Relaxed structures: Fm-3m Ca(100) on Pm-3m AuZn(100)

5 cells of Ca(100) on 8 of AuZn(100), with [031] along [011]; the film is strained by +1.1% and +1.1% in the plane and −1.7% along its normal. The learned potential PET-MAD placed the film on the substrate, for up to three pairs of terminations. DFT then relaxed up to 6 Å on each side of the interface, with the rest of the substrate held and the rest of the film rigid, and the same atoms of each slab alone.

The interface (Au32Ca25Zn32), relaxed in r2SCAN+rVV10:
89
Lattice="6.2797 6.2797 0 -6.2797 6.2797 0 0 0 38.4" pbc="T T F"
Zn 1.566 1.569 7.453
Zn -1.574 4.709 7.453
Zn 1.566 4.709 7.453
Zn 4.706 4.709 7.453
Zn -1.574 7.849 7.453
Zn 1.566 7.849 7.453
Zn 4.706 7.849 7.453
Zn 1.566 10.989 7.453
Au -0.003 3.138 8.826
Au 3.137 3.138 8.826
Au -3.143 6.277 8.826
Au -0.003 6.277 8.826
Au 3.137 6.278 8.826
Au 6.277 6.278 8.826
Au -0.003 9.417 8.826
Au 3.137 9.417 8.826
Zn 1.568 1.57 10.44
Zn -1.571 4.709 10.44
Zn 1.568 4.709 10.44
Zn 4.708 4.709 10.44
Zn -1.571 7.849 10.44
Zn 1.568 7.849 10.44
Zn 4.708 7.849 10.44
Zn 1.568 10.989 10.44
Au -0.002 3.137 11.974
Au 3.138 3.137 11.974
Au -3.142 6.277 11.974
Au -0.002 6.277 11.974
Au 3.138 6.277 11.974
Au 6.278 6.277 11.974
Au -0.002 9.417 11.974
Au 3.138 9.417 11.974
Zn -1.492 4.738 13.53
Zn 1.51 4.717 13.504
Zn -4.721 7.77 13.541
Zn 4.634 7.82 13.521
Zn -1.472 7.918 13.533
Zn -4.71 4.772 13.551
Zn 1.558 7.828 13.562
Zn -1.634 10.918 13.569
Au -0.02 3.09 15.047
Au 3.034 3.082 15.016
Au -3.116 3.205 14.974
Au 6.109 6.233 14.993
Au 2.984 6.199 15.133
Au -2.891 6.364 15.075
Au 0.097 9.44 15.136
Au 0.03 6.317 15.221
Zn -4.57 4.96 16.447
Zn 4.494 7.751 16.519
Zn -4.647 7.732 16.575
Zn 1.464 4.564 16.772
Zn -1.429 4.733 16.788
Zn -1.551 8.063 16.778
Au 4.055 4.472 17.226
Zn 1.343 7.368 17.214
Au 2.956 9.41 17.836
Au 6.19 6.219 17.892
Zn 0.241 9.734 17.874
Au -0.16 2.774 18.086
Au -2.936 6.349 18.268
Au 0.972 5.338 19.241
Ca 2.488 2.824 19.439
Ca 3.635 6.782 19.472
Ca -0.674 7.588 19.874
Au -1.228 10.501 19.932
Ca -1.666 4.138 20.155
Ca -4.957 5.574 20.309
Au 1.826 8.99 20.34
Ca 1.338 5.566 22.36
Ca -1.257 10.435 22.81
Ca -0.09 1.76 22.891
Ca -2.584 6.753 23.046
Ca 2.439 9.231 23.091
Ca 2.471 2.979 25.608
Ca -1.296 4.235 25.608
Ca -5.064 5.491 25.608
Ca 3.727 6.747 25.608
Ca -0.04 8.003 25.608
Ca -0.042 1.72 28.318
Ca 1.214 5.488 28.318
Ca -2.554 6.744 28.318
Ca 2.47 9.256 28.318
Ca -1.298 10.512 28.318
Ca 2.474 2.973 30.954
Ca -1.294 4.229 30.954
Ca -5.062 5.485 30.954
Ca 3.729 6.741 30.954
Ca -0.038 7.997 30.954

The strained slab of Fm-3m Ca(100) alone (Ca25), relaxed in r2SCAN+rVV10:
25
Lattice="6.2797 6.2797 0 -6.2797 6.2797 0 0 0 24" pbc="T T F"
Ca 2.45 2.997 6.654
Ca -1.318 4.253 6.654
Ca -5.086 5.509 6.654
Ca 3.705 6.765 6.654
Ca -0.062 8.021 6.654
Ca -0.066 1.743 9.29
Ca 1.19 5.511 9.29
Ca -2.578 6.767 9.29
Ca 2.446 9.279 9.29
Ca -1.322 10.535 9.29
Ca 2.447 3.003 11.999
Ca -1.321 4.259 11.999
Ca -5.088 5.515 11.999
Ca 3.703 6.771 11.999
Ca -0.065 8.027 11.999
Ca -0.066 1.744 14.71
Ca 1.19 5.512 14.71
Ca -2.578 6.768 14.71
Ca 2.446 9.28 14.71
Ca -1.322 10.536 14.71
Ca 2.449 2.997 17.346
Ca -1.319 4.253 17.346
Ca -5.086 5.509 17.346
Ca 3.705 6.765 17.346
Ca -0.063 8.021 17.346
